Relaxed structures: Fm-3m Cu(110) on R-3m PtCoO2(01-12)

6 cells of Cu(110) on 3 of PtCoO2(01-12), with [1-1-1] along [01-1-1]; the film is strained by −0.4% and −3.4% in the plane and +2.1% along its normal. The learned potential PET-MAD placed the film on the substrate, for up to three pairs of terminations. DFT then relaxed up to 6 Å on each side of the interface, with the rest of the substrate held and the rest of the film rigid, and the same atoms of each slab alone.

The interface (Co15Cu60O30Pt15), relaxed in r2SCAN+rVV10:
120
Lattice="0 6.1582 0 -8.4461 0 0 0 0 38.4" pbc="T T F"
O -7.036 2.413 7.508
O -4.221 2.413 7.508
O -1.406 2.413 7.508
Co -8.443 3.49 8.019
Co -5.628 3.49 8.019
Co -2.812 3.49 8.019
Pt -7.037 0.534 8.063
Pt -4.222 0.534 8.063
Pt -1.406 0.534 8.063
O -7.036 4.723 8.475
O -4.221 4.723 8.475
O -1.405 4.723 8.475
O -5.63 3.092 9.823
O -2.815 3.092 9.823
O 0.001 3.092 9.823
Co -7.038 4.237 10.323
Co -4.223 4.237 10.323
Co -1.407 4.237 10.323
Pt -5.632 1.155 10.367
Pt -2.816 1.155 10.367
Pt -0.001 1.155 10.367
O -5.63 5.376 10.861
O -2.815 5.376 10.861
O 0 5.376 10.861
O -7.037 3.728 12.151
O -4.222 3.728 12.151
O -1.407 3.728 12.151
Pt -7.038 1.792 12.673
Pt -4.223 1.792 12.673
Pt -1.408 1.792 12.673
Co -5.631 4.871 12.673
Co -2.815 4.871 12.673
Co 0 4.871 12.673
O -7.039 6.022 13.185
O -4.221 6.021 13.199
O -1.41 6.022 13.199
O -5.629 4.367 14.488
O -2.816 4.363 14.498
O -0.008 4.372 14.487
Pt -5.618 2.43 14.99
Pt -2.822 2.425 15.018
Pt -0.011 2.429 14.977
Co -7.045 5.526 15.012
Co -4.22 5.511 15.032
Co -1.413 5.522 15.035
O -5.628 0.507 15.512
O -0.006 0.515 15.522
O -2.821 0.505 15.565
O -7.046 5.026 16.813
O -4.235 4.992 16.854
O -1.405 5.021 16.854
Pt -7.049 3.074 17.236
Pt -1.381 3.082 17.331
Co -8.436 0.006 17.409
Co -5.648 0.008 17.358
Pt -4.243 3.042 17.39
Co -2.832 6.136 17.446
O -4.26 1.103 17.945
O -1.409 1.134 17.932
O -7.027 1.167 17.869
Cu -8.07 4.287 19.358
Cu -3.641 4.437 19.484
Cu -0.997 0.211 19.635
Cu -5.012 0.308 19.648
Cu -6.559 2.266 19.572
Cu -2.356 2.377 19.574
Cu -7.267 0.195 20.73
Cu -5.855 4.369 20.653
Cu -0.221 2.303 20.828
Cu -4.427 2.383 20.835
Cu -1.61 4.364 20.819
Cu -3.008 0.284 20.903
Cu -6.551 2.303 22.044
Cu -7.939 4.359 22.038
Cu -5.171 0.255 22.081
Cu -0.889 0.263 22.118
Cu -2.319 2.327 22.096
Cu -3.741 4.387 22.076
Cu -5.851 4.354 23.335
Cu -7.249 0.26 23.367
Cu -3.034 0.267 23.393
Cu -4.442 2.311 23.368
Cu -0.203 2.328 23.374
Cu -1.616 4.373 23.371
Cu -5.146 0.255 24.636
Cu -0.916 0.27 24.644
Cu -6.545 2.315 24.633
Cu -2.324 2.322 24.643
Cu -7.949 4.374 24.628
Cu -3.741 4.363 24.63
Cu -7.252 0.264 25.917
Cu -3.029 0.264 25.917
Cu -4.437 2.316 25.917
Cu -0.214 2.316 25.917
Cu -5.844 4.369 25.917
Cu -1.621 4.369 25.917
Cu -5.141 0.263 27.18
Cu -0.918 0.263 27.18
Cu -6.548 2.316 27.18
Cu -2.325 2.316 27.18
Cu -7.956 4.369 27.18
Cu -3.733 4.369 27.18
Cu -7.253 0.264 28.445
Cu -3.03 0.264 28.445
Cu -4.438 2.317 28.445
Cu -0.215 2.317 28.445
Cu -5.845 4.369 28.445
Cu -1.622 4.369 28.445
Cu -5.143 0.26 29.75
Cu -0.92 0.26 29.75
Cu -6.55 2.313 29.75
Cu -2.327 2.313 29.75
Cu -7.958 4.366 29.75
Cu -3.735 4.366 29.75
Cu -7.255 0.26 30.931
Cu -3.032 0.26 30.931
Cu -4.44 2.313 30.931
Cu -0.217 2.313 30.931
Cu -5.847 4.366 30.931
Cu -1.624 4.366 30.931

The strained slab of Fm-3m Cu(110) alone (Cu60), relaxed in r2SCAN+rVV10:
60
Lattice="0 6.1582 0 -8.4461 0 0 0 0 25.6" pbc="T T F"
Cu -5.151 0.267 7.101
Cu -0.929 0.266 7.101
Cu -6.559 2.32 7.101
Cu -2.336 2.319 7.101
Cu -7.967 4.372 7.102
Cu -3.744 4.372 7.101
Cu -7.263 0.267 8.281
Cu -3.04 0.267 8.281
Cu -4.447 2.32 8.281
Cu -0.225 2.319 8.281
Cu -5.855 4.373 8.282
Cu -1.632 4.372 8.282
Cu -5.151 0.267 9.613
Cu -0.928 0.267 9.613
Cu -6.559 2.32 9.613
Cu -2.336 2.32 9.613
Cu -7.966 4.373 9.613
Cu -3.743 4.372 9.613
Cu -7.262 0.267 10.881
Cu -3.039 0.267 10.882
Cu -4.447 2.32 10.882
Cu -0.224 2.32 10.881
Cu -5.854 4.373 10.882
Cu -1.631 4.372 10.882
Cu -5.15 0.267 12.164
Cu -0.927 0.267 12.164
Cu -6.558 2.32 12.164
Cu -2.335 2.32 12.164
Cu -7.966 4.373 12.164
Cu -3.743 4.373 12.165
Cu -7.262 0.267 13.436
Cu -3.039 0.267 13.436
Cu -4.446 2.32 13.436
Cu -0.223 2.32 13.436
Cu -5.854 4.373 13.436
Cu -1.631 4.373 13.436
Cu -5.15 0.267 14.7
Cu -0.927 0.267 14.7
Cu -6.558 2.32 14.7
Cu -2.335 2.32 14.7
Cu -7.966 4.372 14.7
Cu -3.743 4.372 14.7
Cu -7.263 0.267 15.964
Cu -3.04 0.267 15.964
Cu -4.447 2.32 15.964
Cu -0.224 2.32 15.964
Cu -5.855 4.373 15.964
Cu -1.632 4.373 15.964
Cu -5.152 0.264 17.27
Cu -0.929 0.264 17.27
Cu -6.56 2.317 17.27
Cu -2.337 2.317 17.27
Cu -7.967 4.37 17.27
Cu -3.744 4.37 17.27
Cu -7.265 0.264 18.451
Cu -3.041 0.264 18.451
Cu -4.449 2.317 18.451
Cu -0.226 2.317 18.451
Cu -5.857 4.369 18.451
Cu -1.634 4.369 18.451
